Relaxed point defects in Ti5N4 (I4/m)

Each is one defect in a periodic cell, named by the atoms that it adds and removes. Nearby atoms may have rearranged, and its site needn't be the most stable one. Unless it was free, the lattice is the bulk crystal's, which may come from another functional.

Cu in place of one Ti atom (CuN40Ti49, net moment 1.5 μB), relaxed in r2SCAN:
90
Lattice="6.6668 -6.6669 0 3.3336 3.3337 -10.6236 13.3345 13.3347 -21.2473" pbc="T T T"
N 21.291 10.69 -29.746
Ti 17.916 14.072 -29.746
Ti 15.936 14.586 -27.663
N 20.681 8.671 -27.635
Ti 18.752 9.271 -27.612
Ti 17.397 12.085 -27.615
N 18.669 9.329 -25.495
Ti 16.668 10.001 -25.472
N 14.667 10.673 -25.495
N 17.336 11.998 -25.499
Ti 15.41 12.607 -25.496
Ti 17.402 5.415 -23.372
N 18.008 7.336 -23.362
Ti 15.94 7.923 -23.371
N 14.003 8.665 -23.37
Ti 14.585 10.736 -23.37
N 12.661 11.337 -23.366
N 15.328 12.666 -23.362
Ti 13.335 13.335 -23.342
Ti 15.418 5.937 -21.256
Ti 14.064 8.751 -21.254
Ti 16.668 10.001 -21.251
N 17.347 5.337 -21.234
Ti 17.92 7.399 -21.204
N 15.997 8.006 -21.25
N 11.995 9.33 -21.25
N 14.664 10.681 -21.234
Ti 12.603 11.252 -21.206
Ti 14.592 4.105 -19.123
N 12.676 4.669 -19.123
Ti 17.404 5.419 -19.123
N 15.333 6.008 -19.123
Ti 13.334 6.668 -19.123
N 11.336 7.327 -19.123
Ti 15.896 7.925 -19.123
N 13.993 8.666 -19.123
Ti 12.076 9.23 -19.123
N 12.644 11.289 -19.123
Ti 14.066 2.083 -17.039
N 14.674 4.005 -16.995
Ti 12.605 4.584 -16.991
N 10.671 5.329 -16.996
Ti 11.25 7.398 -16.989
N 9.321 7.998 -17.011
N 11.995 9.33 -16.995
Ti 10.001 10.001 -16.992
N 14.007 1.998 -14.879
Ti 12.084 2.599 -14.875
Ti 14.592 4.062 -14.872
N 12.666 4.67 -14.875
Ti 10.729 5.412 -14.874
N 8.661 5.999 -14.883
Ti 6.667 6.667 -14.903
Ti 9.266 7.92 -14.873
Ti 10.001 3.334 -12.774
N 10.674 -1.335 -12.742
Ti 11.259 0.729 -12.749
N 9.332 1.337 -12.746
Ti 7.395 2.078 -12.748
N 12.002 2.662 -12.75
N 8 4.006 -12.75
Ti 5.933 4.586 -12.748
Ti 8.743 5.939 -12.749
Ti 10.732 -1.251 -10.583
N 8.671 -0.679 -10.611
N 11.34 0.671 -10.626
Ti 9.271 1.25 -10.63
N 7.338 1.996 -10.626
Ti 5.415 2.603 -10.58
Ti 7.917 4.064 -10.633
N 5.987 4.664 -10.61
Ti 6.667 6.667 -10.629
N 10.691 -1.287 -8.499
Ti 8.752 -0.737 -8.499
Ti 7.439 2.077 -8.499
N 5.378 2.645 -8.499
Cu 3.334 3.334 -8.499
Ti 5.931 4.582 -8.499
Ti 7.919 -2.602 -6.418
N 5.996 -1.995 -6.372
N 8.671 -0.679 -6.387
Ti 6.667 0 -6.371
N 4.663 0.68 -6.387
Ti 5.415 2.603 -6.418
N 8.007 -2.665 -4.259
Ti 4.584 0.735 -4.251
N 2.66 1.336 -4.255
Ti 7.401 -4.586 -4.25
Ti 5.939 -2.078 -4.25
Ti 5.417 -4.068 -2.123

Cu in place of one N atom (CuN39Ti50, net moment 0.4 μB), relaxed in r2SCAN:
90
Lattice="6.6668 -6.6669 0 3.3336 3.3337 -10.6236 13.3345 13.3347 -21.2473" pbc="T T T"
Ti 17.917 14.046 -29.734
N 16.002 14.673 -29.743
N 20.672 8.663 -27.628
Ti 18.749 9.268 -27.622
N 19.333 11.335 -27.621
Ti 17.402 12.072 -27.621
Ti 15.934 14.577 -27.637
N 18.663 9.332 -25.502
Ti 16.669 9.997 -25.501
N 14.668 10.662 -25.487
N 17.338 11.987 -25.501
Ti 15.417 12.58 -25.512
Ti 17.411 5.43 -23.384
N 18.006 7.349 -23.378
Ti 15.938 7.923 -23.379
Ti 14.583 10.712 -23.384
N 12.668 11.34 -23.375
N 15.331 12.646 -23.389
Ti 13.353 13.344 -23.307
Ti 16.728 3.52 -21.247
N 17.356 5.4 -21.247
Ti 15.402 5.973 -21.247
Ti 17.904 7.408 -21.247
N 15.991 8.007 -21.247
Ti 14.067 8.729 -21.247
N 12.002 9.334 -21.247
Ti 16.672 9.978 -21.247
N 14.661 10.612 -21.247
Ti 12.62 11.261 -21.247
Ti 14.599 4.071 -19.126
N 12.668 4.671 -19.104
Ti 17.411 5.43 -19.11
N 15.335 6.007 -19.113
Ti 13.342 6.664 -19.09
N 11.345 7.331 -19.092
Ti 15.938 7.923 -19.115
N 13.998 8.658 -19.111
Ti 12.064 9.254 -19.132
Ti 9.244 7.904 -18.958
Ti 14.051 2.089 -16.982
Ti 16.664 3.334 -16.99
N 14.669 4.004 -16.992
Ti 12.603 4.587 -16.99
N 10.671 5.32 -16.993
Ti 8.75 5.913 -16.982
Ti 11.263 7.392 -16.973
N 11.996 9.325 -17.001
N 9.327 7.99 -16.94
Ti 13.33 0 -14.881
N 14.005 1.996 -14.866
Ti 12.082 2.601 -14.873
Ti 14.585 4.068 -14.869
N 12.666 4.668 -14.873
Ti 10.735 5.405 -14.873
N 8.662 5.991 -14.87
Ti 9.267 7.909 -14.857
Ti 5.91 4.571 -12.913
N 9.335 1.337 -12.767
N 12.001 2.673 -12.758
Ti 10.009 3.33 -12.781
N 8.012 3.998 -12.778
N 10.664 5.324 -12.76
Ti 11.265 0.737 -12.745
Ti 7.398 2.09 -12.744
Ti 8.73 5.921 -12.739
Ti 10.545 -1.164 -10.624
N 8.622 -0.623 -10.624
N 11.337 0.693 -10.624
Ti 9.283 1.305 -10.624
N 7.349 1.979 -10.624
Ti 5.398 2.431 -10.624
Ti 8.136 3.992 -10.624
Cu 5.974 4.685 -10.624
Ti 3.352 3.343 -8.564
N 8.005 -2.652 -8.493
N 10.663 -1.321 -8.481
Ti 8.74 -0.72 -8.481
Ti 7.398 2.09 -8.503
N 5.331 2.645 -8.482
Ti 7.918 -2.6 -6.379
N 8.662 -0.669 -6.369
Ti 6.668 -0.004 -6.369
N 4.667 0.661 -6.384
Ti 7.383 -4.578 -4.266
N 8.002 -2.663 -4.255
Ti 5.936 -2.08 -4.257
Ti 4.595 0.725 -4.274
N 2.659 1.322 -4.307
N 7.329 -4.655 -2.142
Ti 5.407 -4.054 -2.142
